Relaxed structures from a DFT study of an O vacancy near the interface of Hf0.5Zr0.5O2/SiO2 on Si(001)

They can include metastable forms and reference structures, such as a clean host or a free molecule. Learned potentials proposed many of the starting structures, and made any amorphous part.

A periodic cell (H4Hf17O129Si122Zr16, charge -1, net moment 1 μB), relaxed in r2SCAN:
288
Lattice="10.8885 0 0 0 10.8885 0 1.0861 -0.355 38.0228" pbc="T T T"
O 2.863 2.737 0.133
O 8.321 8.113 0.183
Si 4.041 3.863 0.29
Si 9.461 9.273 0.264
Si 1.603 1.739 0.422
Si 2.012 7.058 0.388
Si 4.112 9.394 0.43
Si 7.205 6.97 0.49
Si 7.515 1.806 0.584
Si 9.189 3.58 0.614
Si 0.245 8.156 1.546
Si 2.834 0.059 1.623
Si 8.49 0.023 1.722
Si 5.679 2.791 1.662
Si 3.036 5.469 1.727
Si 5.643 8.195 1.747
Si 8.313 5.39 1.799
Si 0.111 2.767 1.859
Si 4.277 1.387 2.987
Si 9.789 6.801 3.003
Si 1.534 9.539 3.006
Si 1.568 4.163 3.08
Si 4.349 6.81 3.138
Si 7.041 9.575 3.056
Si 9.791 1.298 3.202
Si 6.932 4.113 3.168
Si 5.635 0.033 4.389
Si 2.934 2.746 4.385
Si 8.354 2.712 4.441
Si 0.219 5.497 4.445
Si 2.917 8.197 4.389
Si 8.411 8.171 4.377
Si 5.651 5.475 4.543
Si 0.264 10.842 4.502
Si 1.613 1.379 5.799
Si 6.988 1.37 5.789
Si 4.257 4.087 5.813
Si 9.737 4.097 5.781
Si 7.064 6.844 5.815
Si 1.574 6.853 5.789
Si 4.289 9.549 5.771
Si 9.742 9.503 5.806
Si 8.367 0.003 7.117
Si 0.218 2.735 7.135
Si 5.643 2.735 7.142
Si 2.915 5.479 7.138
Si 5.666 8.198 7.141
Si 2.957 0.024 7.166
Si 8.399 5.455 7.168
Si 0.212 8.164 7.169
Si 4.32 1.386 8.532
Si 9.72 1.369 8.481
Si 1.565 4.122 8.498
Si 7.004 4.088 8.504
Si 4.298 6.817 8.498
Si 9.749 6.813 8.545
Si 1.576 9.534 8.507
Si 7.032 9.554 8.51
Si 11.06 -0.013 9.83
Si 2.958 2.791 9.838
Si 5.698 0.03 9.873
Si 8.353 2.714 9.854
Si 11.102 5.448 9.889
Si 5.652 5.452 9.863
Si 2.957 8.186 9.86
Si 8.372 8.184 9.879
Si 1.565 1.387 11.078
Si 9.688 4.089 11.203
Si 1.59 6.827 11.224
Si 6.994 6.822 11.226
Si 4.359 9.54 11.205
Si 7.033 1.366 11.292
Si 4.321 4.111 11.277
Si 9.709 9.545 11.271
Si 2.97 0.092 12.403
Si 11.065 2.66 12.437
Si 2.97 5.521 12.609
Si 8.342 5.467 12.576
Si 5.684 8.186 12.634
Si 11.113 8.182 12.581
Si 8.335 -0.032 12.701
Si 5.681 2.736 12.659
Si 1.533 4.046 13.717
Si 1.671 9.616 13.754
Si 4.281 1.319 13.934
Si 9.788 1.333 13.939
Si 9.735 6.822 13.936
Si 7.016 4.129 14.036
Si 4.256 6.926 14.056
Si 7.006 9.487 14.159
Si 2.629 2.523 15.072
Si 10.941 5.19 15.075
Si 0.563 0.192 15.174
Si 8.73 2.98 15.197
Si 3.281 8.781 15.227
Si 5.096 10.407 15.241
Si 5.853 5.773 15.322
Si 8.244 7.852 15.465
O 1.573 1.399 15.624
O 9.849 4.093 15.694
O 7.063 6.772 15.782
H 0.844 5.819 16.157
O 3.065 3.331 16.418
O 8.173 2.212 16.533
H 5.372 -0.048 16.642
O 11.207 10.261 16.582
O 5.116 5.419 16.736
O 2.494 8.659 16.7
O 8.916 8.111 16.955
Si 1.292 9.372 17.55
O 6.481 3.577 17.931
Si 7.862 2.738 18.03
Si 2.593 3.388 17.963
O 10.035 5.929 17.993
O 1.069 3.987 18.08
Si 5.31 4.67 18.144
Si 9.788 7.52 18.2
O 11.228 8.26 18.241
O 9.229 3.489 18.523
O 2.673 1.909 18.587
O 3.823 4.221 18.65
Si 10.507 4.513 18.648
O 1.978 10.267 18.714
O 7.456 1.52 18.987
O 5.922 5.605 19.32
Si 2.075 0.768 19.547
O 9.003 7.751 19.632
O 0.571 1.272 19.921
O 6.652 10.1 19.997
O 10.743 4.773 20.22
Si 7.532 0.564 20.275
O 9.128 0.259 20.447
Si 6.38 5.226 20.83
O 2.944 0.603 20.895
Si 10.383 1.036 21.078
O 7.833 4.58 21.085
Si 9.208 8.018 21.226
Hf 6.002 8.828 21.337
O 5.3 4.176 21.474
O 6.371 6.695 21.538
O 10.404 8.968 21.552
O 7.097 1.234 21.669
O 3.277 5.769 21.719
Zr 9.733 4.49 21.837
O 10.029 2.426 21.904
O 4.147 8.254 21.931
O 7.875 8.614 22.049
O 9.342 6.623 22.099
O 2.866 3.159 22.201
Si 3.91 4.374 22.243
O 1.553 7.681 22.198
O 11.012 0.292 22.377
Si 3.027 7.194 22.424
O 5.425 10.293 22.603
Hf 3.158 1.059 22.813
Zr 0.685 9.236 23.148
O 11.307 4.813 23.18
O 2.573 9.983 23.299
Zr 7.595 6.662 23.382
Hf 6.605 0.882 23.566
O 4.919 1.961 23.588
O 1.593 1.832 23.764
O 3.857 4.596 23.905
O 6.468 5.024 23.871
Hf 10.437 1.567 23.984
O 8.422 2.011 24.04
O 8.864 4.896 23.981
O 3.347 7.21 24.096
O 5.883 7.635 24.094
Hf 1.856 3.84 24.218
Zr 4.438 9.226 24.168
O 11.485 7.847 24.726
Zr 10.438 6.036 24.797
O 8.747 7.495 24.835
O 10.627 10.655 24.801
O 6.264 10.181 24.921
Hf 5.043 5.947 25.039
O 3.719 0.339 25.08
Zr 7.517 3.642 25.104
O 10.993 3.097 25.305
O 1.402 5.491 25.517
O 6.592 1.711 25.577
Zr 4.53 2.215 25.75
O 2.692 3.038 25.956
O 5.583 4.052 26.009
Hf 2.157 7.339 26.072
O 3.718 8.776 26.088
O 6.728 6.296 26.343
O 3.773 6.057 26.575
O 8.625 9.776 26.595
O 9.773 6.006 26.672
Zr 6.801 -0.222 26.816
Hf 8.304 7.62 26.84
Hf 10.525 10.466 26.849
O 1.458 0.809 26.93
O 1.264 9.14 26.932
O 7.986 3.763 27.039
Zr 3.033 10.497 26.964
O 9.934 1.5 27.126
Hf 0.931 2.749 27.211
O 4.763 0.868 27.392
O 6.522 8.808 27.628
Zr 6.491 4.957 27.952
O 1.891 6.888 28.113
O 9.957 7.939 28.108
O 7.334 1.16 28.243
O 10.412 3.951 28.276
O 2.297 3.75 28.388
Hf 8.887 2.527 28.486
O 4.999 3.682 28.608
Zr 3.355 5.499 28.576
O 8.005 6.219 28.623
Hf 9.933 5.875 28.838
O 5.195 6.439 28.929
O 10.604 10.355 28.948
O 2.769 9.71 28.954
Zr 11.706 8.528 29.058
Zr 5.632 1.842 29.272
O 0.902 1.885 29.44
Hf 5.785 8.345 29.468
O 5.42 10.468 29.731
O 3.722 1.49 29.97
O 11.059 6.943 30.206
Hf 2.362 2.958 30.28
O 9.247 1.914 30.377
O 2.887 5.107 30.46
O 7.39 8.213 30.468
Hf 3.603 10.359 30.596
Zr 10.887 0.502 30.681
O 9.524 4.684 30.804
O 4.415 8.472 30.978
O 0.906 9.371 30.986
O 5.846 2.558 31.309
Zr 7.894 3.231 31.503
O 1.969 0.865 31.695
O 1.036 3.685 31.717
Si 10.561 4.504 32.023
Si 7.707 8.413 32.036
O 7.056 4.984 32.102
O 3.49 3.372 32.157
Hf 11.159 7.868 32.23
O 2.387 7.222 32.348
O 9.168 7.857 32.306
O 9.867 0.121 32.391
O 7.455 9.959 32.412
Si 4.837 2.619 32.596
Zr 2.496 5.182 32.562
O 7.763 1.696 32.745
O 11.209 5.814 32.704
O 3.23 9.849 32.783
O 6.495 7.612 32.861
Si 8.393 0.247 33.036
O 4.29 1.129 32.976
O 4.727 5.957 33.047
Hf 4.06 7.958 33.037
Si 2.774 0.488 33.078
O 9.766 3.592 33.146
Si 6.378 5.953 33.168
O 5.446 3.341 33.928
O 11.197 8.729 34.018
O 1.953 0.786 34.402
O 2.426 5.227 34.525
O 7.208 5.824 34.57
O 8.253 0.064 34.658
Si 9.993 3.444 34.804
O 3.413 7.642 34.902
O 11.52 2.889 35.145
O 8.803 2.511 35.337
O 9.26 7.473 35.322
O 3.494 2.565 35.409
O 9.65 4.918 35.363
Si 1.969 1.966 35.527
Si 5.121 2.823 35.461
Si 2.444 6.487 35.543
Si 10.751 8.157 35.452
O 6.204 1.595 35.607
Si 8.494 6.062 35.551
Si 7.814 1.256 35.658
O 11.823 7.007 35.833
O 5.447 3.829 36.703
O 10.798 9.246 36.686
O 1.878 1.281 36.992
O 2.878 5.914 37
O 7.87 6.002 37.05
O 8.154 0.805 37.159
H 5.846 9.612 37.242
H 10.755 3.641 37.302
O 4.115 7.906 37.969

A periodic cell (H4Hf17O129Si122Zr16), relaxed in r2SCAN:
288
Lattice="10.8885 0 0 0 10.8885 0 1.0861 -0.355 38.0228" pbc="T T T"
O 2.859 2.74 0.14
O 8.316 8.118 0.19
Si 4.036 3.867 0.284
Si 9.457 9.277 0.258
Si 1.597 1.742 0.416
Si 2.006 7.059 0.38
Si 4.106 9.397 0.418
Si 7.2 6.973 0.483
Si 7.512 1.809 0.573
Si 9.186 3.586 0.602
Si 0.241 8.159 1.54
Si 2.83 0.062 1.615
Si 8.485 0.028 1.715
Si 5.676 2.793 1.655
Si 3.032 5.472 1.722
Si 5.636 8.2 1.738
Si 8.31 5.393 1.792
Si 0.105 2.773 1.853
Si 4.274 1.388 2.978
Si 9.785 6.804 2.996
Si 1.531 9.541 2.999
Si 7.035 9.579 3.046
Si 1.563 4.167 3.072
Si 4.346 6.813 3.13
Si 9.787 1.303 3.194
Si 6.931 4.114 3.16
Si 5.631 0.035 4.385
Si 2.931 2.748 4.38
Si 8.352 2.715 4.443
Si 0.216 5.499 4.441
Si 2.914 8.198 4.388
Si 8.405 8.175 4.371
Si 0.259 -0.043 4.497
Si 5.649 5.477 4.538
Si 1.609 1.381 5.794
Si 6.983 1.371 5.786
Si 4.254 4.09 5.807
Si 9.736 4.1 5.78
Si 7.06 6.846 5.81
Si 1.57 6.854 5.787
Si 9.736 9.507 5.8
Si 4.287 9.551 5.768
Si 8.363 0.005 7.121
Si 0.216 2.737 7.139
Si 5.638 2.738 7.145
Si 2.911 5.48 7.142
Si 5.663 8.2 7.145
Si 2.953 0.027 7.167
Si 8.395 5.458 7.17
Si 0.207 8.168 7.17
Si 4.316 1.388 8.534
Si 9.718 1.369 8.485
Si 1.563 4.124 8.502
Si 7.001 4.091 8.507
Si 4.295 6.818 8.502
Si 9.746 6.816 8.547
Si 1.571 9.537 8.508
Si 7.029 9.556 8.515
Si 11.058 -0.012 9.842
Si 2.956 2.792 9.85
Si 5.695 0.034 9.882
Si 8.349 2.715 9.864
Si 5.649 5.454 9.873
Si 11.099 5.451 9.898
Si 2.951 8.188 9.868
Si 8.368 8.185 9.891
Si 1.562 1.388 11.09
Si 9.684 4.092 11.213
Si 1.586 6.829 11.233
Si 6.99 6.823 11.239
Si 4.353 9.544 11.212
Si 7.028 1.368 11.302
Si 4.318 4.113 11.288
Si 9.707 9.546 11.283
Si 2.966 0.093 12.421
Si 11.061 2.663 12.453
Si 2.965 5.523 12.623
Si 8.338 5.468 12.596
Si 5.68 8.19 12.648
Si 11.11 8.182 12.597
Si 8.331 -0.029 12.715
Si 5.679 2.737 12.677
Si 1.53 4.049 13.732
Si 1.668 9.616 13.769
Si 4.28 1.319 13.95
Si 9.784 1.334 13.953
Si 9.733 6.823 13.952
Si 7.012 4.129 14.055
Si 4.253 6.928 14.067
Si 7.001 9.491 14.174
Si 2.626 2.525 15.088
Si 10.94 5.192 15.095
Si 0.558 0.193 15.19
Si 8.728 2.978 15.218
Si 3.277 8.781 15.246
Si 5.846 5.777 15.337
Si 5.094 10.408 15.263
Si 8.24 7.856 15.481
O 1.569 1.4 15.634
O 9.847 4.093 15.705
O 7.06 6.774 15.79
H 0.845 5.821 16.173
O 3.061 3.339 16.427
O 8.176 2.206 16.55
O 11.201 10.259 16.593
H 5.369 -0.045 16.663
O 5.099 5.432 16.745
O 2.489 8.659 16.713
O 8.911 8.117 16.966
Si 1.285 9.371 17.564
O 6.482 3.596 17.915
Si 7.856 2.748 18.042
Si 2.589 3.394 17.975
O 10.026 5.931 17.997
O 1.065 3.993 18.087
Si 5.305 4.678 18.151
Si 9.782 7.522 18.212
O 11.222 8.258 18.252
O 9.226 3.493 18.535
O 2.667 1.911 18.589
O 3.822 4.222 18.66
Si 10.503 4.519 18.656
O 1.97 10.27 18.723
O 7.43 1.546 19.009
O 5.92 5.611 19.324
Si 2.066 0.773 19.551
O 8.994 7.755 19.64
O 11.452 1.281 19.924
O 6.642 10.114 20.008
O 10.743 4.785 20.226
Si 7.521 0.578 20.287
O 9.117 0.275 20.45
Si 6.375 5.236 20.836
O 2.937 0.607 20.898
Si 10.375 1.045 21.081
O 7.829 4.593 21.093
Si 9.202 8.027 21.233
Hf 5.996 8.839 21.346
O 5.295 4.185 21.477
O 6.363 6.707 21.54
O 10.396 8.98 21.555
O 7.086 1.242 21.686
O 3.271 5.78 21.712
Zr 9.729 4.499 21.839
O 10.022 2.435 21.911
O 4.143 8.265 21.944
O 9.339 6.633 22.108
O 7.868 8.624 22.057
O 2.861 3.165 22.201
Si 3.901 4.385 22.238
O 1.547 7.692 22.198
O 11.009 0.301 22.378
Si 3.02 7.202 22.424
O 5.403 10.311 22.615
Hf 3.149 1.064 22.81
O 11.305 4.819 23.184
Zr 0.678 9.243 23.15
O 2.569 9.992 23.31
Zr 7.592 6.668 23.383
Hf 6.591 0.891 23.577
O 4.898 1.968 23.614
O 1.591 1.838 23.765
O 3.847 4.611 23.899
O 6.466 5.03 23.87
Hf 10.432 1.573 23.986
O 8.415 2.016 24.049
O 8.862 4.9 23.983
O 3.341 7.216 24.097
O 5.877 7.642 24.1
Hf 1.852 3.846 24.218
Zr 4.432 9.226 24.169
O 11.481 7.849 24.727
O 10.622 -0.229 24.8
Zr 10.434 6.04 24.799
O 8.742 7.496 24.839
O 6.256 10.185 24.928
Hf 5.036 5.949 25.034
O 3.709 0.343 25.106
Zr 7.521 3.652 25.105
O 10.994 3.099 25.309
O 1.398 5.49 25.522
O 6.587 1.713 25.589
Zr 4.542 2.224 25.774
O 2.704 3.03 25.949
O 5.578 4.048 25.995
Hf 2.152 7.337 26.069
O 3.709 8.782 26.09
O 6.726 6.288 26.343
O 3.771 6.058 26.573
O 8.625 9.773 26.592
O 9.767 6.003 26.674
Zr 6.821 -0.228 26.816
Hf 8.301 7.61 26.843
Hf 10.526 10.468 26.848
O 1.457 0.808 26.926
O 1.261 9.141 26.933
O 7.978 3.762 27.043
Zr 3.02 10.489 26.973
O 9.928 1.499 27.125
Hf 0.927 2.749 27.215
O 4.724 0.885 27.397
O 6.516 8.81 27.625
Zr 6.487 4.958 27.956
O 1.888 6.891 28.112
O 9.951 7.935 28.112
O 7.316 1.16 28.244
O 10.406 3.947 28.277
O 2.295 3.75 28.384
Hf 8.882 2.525 28.487
O 5.003 3.661 28.587
Zr 3.344 5.503 28.574
O 7.999 6.216 28.626
Hf 9.927 5.871 28.845
O 5.189 6.433 28.93
O 10.599 10.355 28.945
O 2.765 9.711 28.955
Zr 11.697 8.527 29.06
Zr 5.628 1.84 29.291
O 0.899 1.885 29.434
Hf 5.777 8.344 29.468
O 5.41 10.468 29.725
O 3.717 1.492 29.982
O 11.058 6.94 30.206
Hf 2.354 2.959 30.282
O 9.241 1.914 30.375
O 2.887 5.103 30.457
O 7.382 8.214 30.465
Hf 3.597 10.36 30.601
Zr 10.882 0.502 30.681
O 9.519 4.688 30.801
O 4.411 8.474 30.978
O 0.9 9.372 30.984
O 5.84 2.56 31.313
Zr 7.891 3.235 31.508
O 1.959 0.867 31.696
O 1.029 3.688 31.714
Si 10.555 4.509 32.022
Si 7.701 8.414 32.034
O 7.049 4.986 32.099
O 3.482 3.373 32.159
Hf 11.154 7.869 32.231
O 2.383 7.223 32.346
O 9.163 7.858 32.302
O 9.862 0.122 32.388
O 7.448 9.961 32.407
Si 4.828 2.62 32.599
Zr 2.491 5.185 32.562
O 7.757 1.698 32.743
O 11.204 5.817 32.705
O 3.221 9.85 32.782
O 6.489 7.613 32.859
Si 8.386 0.248 33.032
O 4.282 1.129 32.976
O 4.721 5.958 33.047
Hf 4.055 7.96 33.04
Si 2.766 0.489 33.079
O 9.757 3.595 33.142
Si 6.371 5.956 33.167
O 5.44 3.343 33.928
O 11.194 8.731 34.017
O 1.944 0.787 34.402
O 2.417 5.227 34.524
O 7.202 5.825 34.568
O 8.246 0.064 34.654
Si 9.985 3.446 34.8
O 3.407 7.642 34.903
O 11.511 2.891 35.143
O 8.793 2.516 35.333
O 9.255 7.476 35.322
O 3.487 2.567 35.41
O 9.645 4.92 35.361
Si 10.746 8.159 35.449
Si 1.961 1.97 35.523
Si 5.114 2.824 35.459
Si 8.489 6.064 35.545
Si 2.436 6.487 35.54
O 6.196 1.596 35.609
Si 7.807 1.258 35.651
O 11.817 7.009 35.836
O 5.44 3.832 36.701
O 10.792 9.25 36.684
O 1.869 1.286 36.991
O 2.872 5.911 36.998
O 7.865 6.005 37.046
O 8.151 0.807 37.153
H 5.84 9.614 37.23
H 10.757 3.649 37.294
O 4.108 7.908 37.966

A periodic cell (H4Hf17O129Si122Zr16, charge +1, net moment 1 μB), relaxed in r2SCAN:
288
Lattice="10.8885 0 0 0 10.8885 0 1.0861 -0.355 38.0228" pbc="T T T"
O 2.862 2.74 0.112
O 8.318 8.113 0.165
Si 4.042 3.863 0.281
Si 9.455 9.275 0.261
Si 1.604 1.744 0.421
Si 2.005 7.061 0.396
Si 4.104 9.394 0.415
Si 7.2 6.976 0.488
Si 7.512 1.81 0.599
Si 9.186 3.584 0.609
Si 0.24 8.163 1.547
Si 2.833 0.061 1.615
Si 8.489 0.024 1.724
Si 5.674 2.796 1.665
Si 3.038 5.47 1.722
Si 5.637 8.204 1.737
Si 8.312 5.396 1.793
Si 0.111 2.776 1.853
Si 4.272 1.389 2.983
Si 9.785 6.806 3
Si 1.532 9.545 3.002
Si 1.567 4.168 3.074
Si 4.35 6.814 3.13
Si 7.035 9.579 3.051
Si 9.793 1.304 3.197
Si 6.932 4.12 3.164
Si 5.633 0.038 4.388
Si 2.931 2.75 4.384
Si 8.355 2.717 4.442
Si 0.219 5.503 4.443
Si 2.917 8.2 4.387
Si 8.406 8.177 4.375
Si 0.263 -0.039 4.501
Si 5.651 5.482 4.542
Si 1.611 1.385 5.798
Si 6.985 1.375 5.786
Si 4.255 4.094 5.808
Si 9.738 4.104 5.78
Si 7.062 6.85 5.815
Si 1.572 6.859 5.787
Si 9.738 9.511 5.801
Si 4.288 9.554 5.769
Si 8.365 0.01 7.121
Si 0.217 2.742 7.141
Si 5.641 2.743 7.145
Si 2.913 5.485 7.141
Si 5.665 8.205 7.146
Si 2.956 0.03 7.168
Si 8.398 5.462 7.171
Si 0.209 8.172 7.17
Si 4.318 1.393 8.533
Si 9.719 1.375 8.485
Si 1.565 4.13 8.502
Si 7.002 4.096 8.507
Si 4.297 6.823 8.501
Si 9.748 6.822 8.547
Si 1.572 9.542 8.509
Si 7.03 9.562 8.514
Si 11.059 -0.007 9.841
Si 2.958 2.798 9.848
Si 5.697 0.04 9.881
Si 8.35 2.721 9.863
Si 5.651 5.46 9.872
Si 11.101 5.458 9.897
Si 2.953 8.194 9.868
Si 8.371 8.193 9.889
Si 1.564 1.395 11.088
Si 9.686 4.099 11.209
Si 1.587 6.836 11.233
Si 6.991 6.832 11.235
Si 4.355 9.551 11.21
Si 7.031 1.374 11.301
Si 4.32 4.119 11.286
Si 9.708 9.553 11.282
Si 2.968 0.1 12.418
Si 11.062 2.671 12.449
Si 2.967 5.529 12.619
Si 8.342 5.478 12.59
Si 5.682 8.198 12.645
Si 11.112 8.19 12.596
Si 8.333 -0.022 12.714
Si 5.681 2.744 12.673
Si 1.531 4.055 13.728
Si 1.669 9.624 13.768
Si 4.283 1.325 13.947
Si 9.787 1.343 13.951
Si 7.016 4.138 14.045
Si 9.734 6.832 13.952
Si 4.255 6.934 14.062
Si 7.001 9.499 14.172
Si 2.628 2.531 15.079
Si 10.941 5.2 15.091
Si 0.562 0.205 15.187
Si 8.732 2.993 15.21
Si 3.28 8.786 15.24
Si 5.853 5.785 15.325
Si 5.094 10.415 15.262
Si 8.237 7.865 15.476
O 1.573 1.409 15.644
O 9.85 4.103 15.717
O 7.061 6.781 15.797
H 0.846 5.829 16.172
O 3.069 3.35 16.419
O 8.17 2.227 16.547
O 11.201 10.268 16.593
H 5.367 -0.04 16.664
O 5.108 5.428 16.737
O 2.489 8.658 16.711
O 8.905 8.127 16.971
Si 1.285 9.373 17.551
Si 7.859 2.756 18.038
Si 2.595 3.404 17.96
O 6.481 3.6 17.957
O 10.025 5.939 18.001
O 1.069 3.996 18.087
Si 5.302 4.688 18.143
Si 9.782 7.531 18.203
O 11.22 8.269 18.258
O 9.228 3.498 18.549
O 2.677 1.921 18.581
Si 10.507 4.523 18.638
O 3.82 4.235 18.662
O 1.97 10.27 18.72
O 7.453 1.544 19.006
O 5.909 5.633 19.322
Si 2.069 0.78 19.523
O 9.001 7.752 19.649
O 0.569 1.293 19.912
O 6.649 10.12 20.012
O 10.746 4.787 20.219
Si 7.532 0.583 20.28
O 9.123 0.266 20.465
Si 6.364 5.241 20.822
O 2.937 0.615 20.882
Si 10.387 1.047 21.066
O 7.821 4.609 21.103
Si 9.201 8.023 21.234
Hf 5.998 8.836 21.327
O 5.292 4.183 21.471
O 6.344 6.701 21.553
O 10.378 8.989 21.584
O 7.096 1.249 21.685
O 3.266 5.791 21.697
Zr 9.726 4.5 21.809
O 10.021 2.43 21.91
O 4.144 8.278 21.959
O 9.346 6.632 22.125
O 7.857 8.607 22.056
O 2.847 3.174 22.184
Si 3.892 4.39 22.211
O 1.546 7.705 22.195
O 11.04 0.312 22.365
Si 3.017 7.21 22.413
O 5.429 10.303 22.618
Hf 3.138 1.071 22.777
Zr 0.684 9.256 23.144
O 11.292 4.82 23.18
O 2.582 10.005 23.313
Zr 7.582 6.658 23.369
Hf 6.595 0.901 23.564
O 4.889 1.958 23.612
O 1.594 1.848 23.762
O 3.841 4.611 23.877
O 6.465 5.017 23.894
Hf 10.433 1.588 23.956
O 8.853 4.901 24.003
O 8.415 2.039 24.064
O 3.33 7.209 24.093
O 5.867 7.635 24.102
Hf 1.848 3.853 24.193
Zr 4.44 9.228 24.159
O 11.476 7.86 24.727
O 10.623 -0.206 24.8
Zr 10.426 6.052 24.779
O 8.724 7.51 24.835
O 6.259 10.2 24.942
Hf 5.008 5.949 25.007
O 3.709 0.341 25.133
Zr 7.533 3.664 25.136
O 10.995 3.092 25.304
O 1.384 5.491 25.515
O 6.59 1.731 25.594
Zr 4.541 2.22 25.759
O 2.708 3.04 25.931
O 5.574 4.062 26.01
Hf 2.147 7.335 26.054
O 3.707 8.771 26.085
O 6.697 6.328 26.343
O 3.768 6.045 26.575
O 8.639 9.792 26.592
O 9.736 6.007 26.658
Zr 6.841 -0.194 26.81
Hf 8.302 7.638 26.826
Hf 10.549 10.463 26.836
O 1.262 9.139 26.929
O 1.469 0.81 26.954
Zr 3.035 10.477 26.974
O 9.942 1.504 27.138
O 7.934 3.751 27.13
Hf 0.956 2.757 27.184
O 4.735 0.882 27.403
O 6.519 8.85 27.634
Zr 6.44 5.042 27.909
O 1.853 6.873 28.094
O 9.939 7.937 28.1
O 7.303 1.211 28.281
O 10.43 3.963 28.25
O 2.339 3.712 28.374
Hf 8.945 2.517 28.477
O 5.094 3.645 28.644
Zr 3.306 5.514 28.582
O 7.987 6.181 28.637
Hf 9.931 5.882 28.824
O 5.151 6.46 28.927
O 10.6 10.352 28.946
O 2.772 9.667 28.951
Zr 11.695 8.527 29.059
Zr 5.567 1.771 29.303
O 11.717 1.912 29.469
Hf 5.76 8.37 29.472
O 5.38 10.475 29.748
O 3.664 1.463 29.944
O 11.051 6.944 30.192
Hf 2.325 2.958 30.291
O 9.166 1.901 30.389
O 2.811 5.101 30.443
O 7.37 8.225 30.456
Hf 3.546 10.329 30.623
Zr 10.879 0.478 30.699
O 9.542 4.649 30.797
O 4.404 8.476 30.99
O 0.927 9.37 30.982
O 5.891 2.5 31.303
Zr 7.951 3.193 31.627
O 1.952 0.851 31.695
O 1.043 3.654 31.773
Si 10.572 4.498 32.03
Si 7.705 8.392 32.029
O 3.536 3.378 32.096
O 7.047 4.944 32.105
Hf 11.165 7.857 32.244
O 9.172 7.839 32.269
O 9.86 0.107 32.396
O 2.394 7.206 32.353
O 7.457 9.933 32.434
Si 4.851 2.595 32.58
Zr 2.522 5.169 32.589
O 11.213 5.811 32.7
O 7.768 1.661 32.82
O 6.494 7.581 32.841
O 3.2 9.833 32.795
O 4.273 1.111 32.937
O 4.719 5.939 33.043
Si 8.398 0.2 33.083
Si 2.758 0.477 33.088
O 9.732 3.593 33.139
Hf 4.058 7.95 33.065
Si 6.372 5.928 33.169
O 5.454 3.313 33.911
O 11.177 8.729 34.01
O 1.936 0.784 34.402
O 2.418 5.215 34.534
O 7.201 5.805 34.564
O 8.27 0.019 34.697
Si 9.985 3.434 34.821
O 3.406 7.623 34.907
O 11.517 2.89 35.123
O 8.799 2.488 35.328
O 9.246 7.467 35.3
O 3.494 2.554 35.377
O 9.638 4.911 35.354
Si 1.965 1.968 35.528
Si 5.124 2.802 35.456
Si 10.733 8.156 35.452
O 6.203 1.568 35.588
Si 8.483 6.058 35.554
Si 2.426 6.477 35.559
Si 7.812 1.233 35.675
O 11.805 6.999 35.809
O 5.454 3.815 36.685
O 10.791 9.246 36.677
O 1.873 1.289 36.988
O 2.855 5.907 37.01
O 7.86 6.002 37.047
O 8.144 0.804 37.177
H 5.833 9.607 37.22
H 10.741 3.632 37.287
O 4.106 7.903 37.956
